Relaxed crystal structures

Sr2GeO4 (P21/c), relaxed in HSE06:
{"group": "P2_1/c", "cell": {"a": 5.864, "b": 7.22, "c": 11.112, "beta": 116.93}, "sites": [["Sr", "4e", 0.0188, 0.0037, 0.2993], ["Sr", "4e", 0.2977, 0.6556, 0.5695], ["Ge", "4e", 0.3481, 0.2171, 0.5826], ["O", "4e", 0.144, 0.1705, 0.1376], ["O", "4e", 0.2715, 0.169, 0.9276], ["O", "4e", 0.2733, 0.5163, 0.0582], ["O", "4e", 0.3274, 0.7506, 0.3055]]}

SrSnGeO5 (C2/c), relaxed in HSE06:
{"group": "C2/c", "cell": {"a": 6.94, "b": 9.3, "c": 7.343, "beta": 113.65}, "sites": [["Sr", "4e", 0, 0.3335, 0.25], ["Sn", "4a", 0, 0, 0], ["Ge", "4e", 0, 0.6852, 0.25], ["O", "4e", 0, 0.0752, 0.25], ["O", "8f", 0.1027, 0.2077, 0.6124], ["O", "8f", 0.1853, 0.4329, 0.9169]]}

SrCaGe (Pnma), relaxed in HSE06:
{"group": "Pnma", "cell": {"a": 8.145, "b": 4.959, "c": 9.18}, "sites": [["Sr", "4c", 0.0217, 0.25, 0.1783], ["Ca", "4c", 0.1473, 0.25, 0.5732], ["Ge", "4c", 0.2668, 0.25, 0.8942]]}

Sr3GeO (Pnma), relaxed in HSE06:
{"group": "Pnma", "cell": {"a": 7.156, "b": 10.111, "c": 7.138}, "sites": [["Sr", "4c", 0.0085, 0.25, 0.0569], ["Sr", "8d", 0.2225, 0.0296, 0.722], ["Ge", "4c", 0.4793, 0.25, -0.0046], ["O", "4a", 0, 0, 0]]}

SrPbGeO4 (P212121), relaxed in HSE06:
{"group": "P2_12_12_1", "cell": {"a": 6.033, "b": 7.364, "c": 9.989}, "sites": [["Sr", "4a", 0.0178, 0.2489, 0.2074], ["Pb", "4a", 0.0722, 0.4404, 0.5914], ["Ge", "4a", 0.0265, 0.9624, 0.588], ["O", "4a", 0.0463, 0.5577, 0.0678], ["O", "4a", 0.1063, 0.7375, 0.5507], ["O", "4a", 0.208, 0.4873, 0.807], ["O", "4a", 0.2471, 0.9487, 0.1734]]}

Sr3GeO5 (I4cm), relaxed in HSE06:
{"group": "I4cm", "cell": {"a": 6.889, "c": 11.29}, "sites": [["Sr", "4a", 0, 0, 0], ["Sr", "8c", 0.1823, 0.6823, 0.2383], ["Ge", "4b", 0.5, 0, 0.4864], ["O", "4a", 0, 0, 0.2246], ["O", "8c", 0.1401, 0.6401, 0.5831], ["O", "8c", 0.1399, 0.6399, 0.8895]]}

Sr2ZnGe2O7 (P-421m), relaxed in HSE06:
{"group": "P-42_1m", "cell": {"a": 8.177, "c": 5.344}, "sites": [["Sr", "4e", 0.1658, 0.6658, 0.4922], ["Zn", "2a", 0, 0, 0], ["Ge", "4e", 0.3574, 0.8574, 0.0482], ["O", "2c", 0, 0.5, 0.8195], ["O", "4e", 0.3616, 0.8616, 0.7267], ["O", "8f", 0.0829, 0.1792, 0.7949]]}

SrGeO3 (C2/c), relaxed in HSE06:
{"group": "C2/c", "cell": {"a": 12.59, "b": 7.292, "c": 11.28, "beta": 111.33}, "sites": [["Sr", "4c", 0.25, 0.25, 0], ["Sr", "8f", 0.0865, 0.2418, 0.4993], ["Ge", "4e", 0, 0.8421, 0.25], ["Ge", "8f", 0.1291, 0.4527, 0.2462], ["O", "4e", 0, 0.3518, 0.25], ["O", "8f", 0.0504, 0.0616, 0.8982], ["O", "8f", 0.1151, 0.3022, 0.7484], ["O", "8f", 0.1257, 0.4063, 0.096], ["O", "8f", 0.2271, 0.4038, 0.3937]]}

Sr2MgGe2O7 (P-421m), relaxed in HSE06:
{"group": "P-42_1m", "cell": {"a": 8.187, "c": 5.333}, "sites": [["Sr", "4e", 0.1658, 0.6658, 0.4906], ["Mg", "2a", 0, 0, 0], ["Ge", "4e", 0.3575, 0.8575, 0.0507], ["O", "2c", 0, 0.5, 0.817], ["O", "4e", 0.3615, 0.8615, 0.7278], ["O", "8f", 0.0826, 0.1785, 0.797]]}
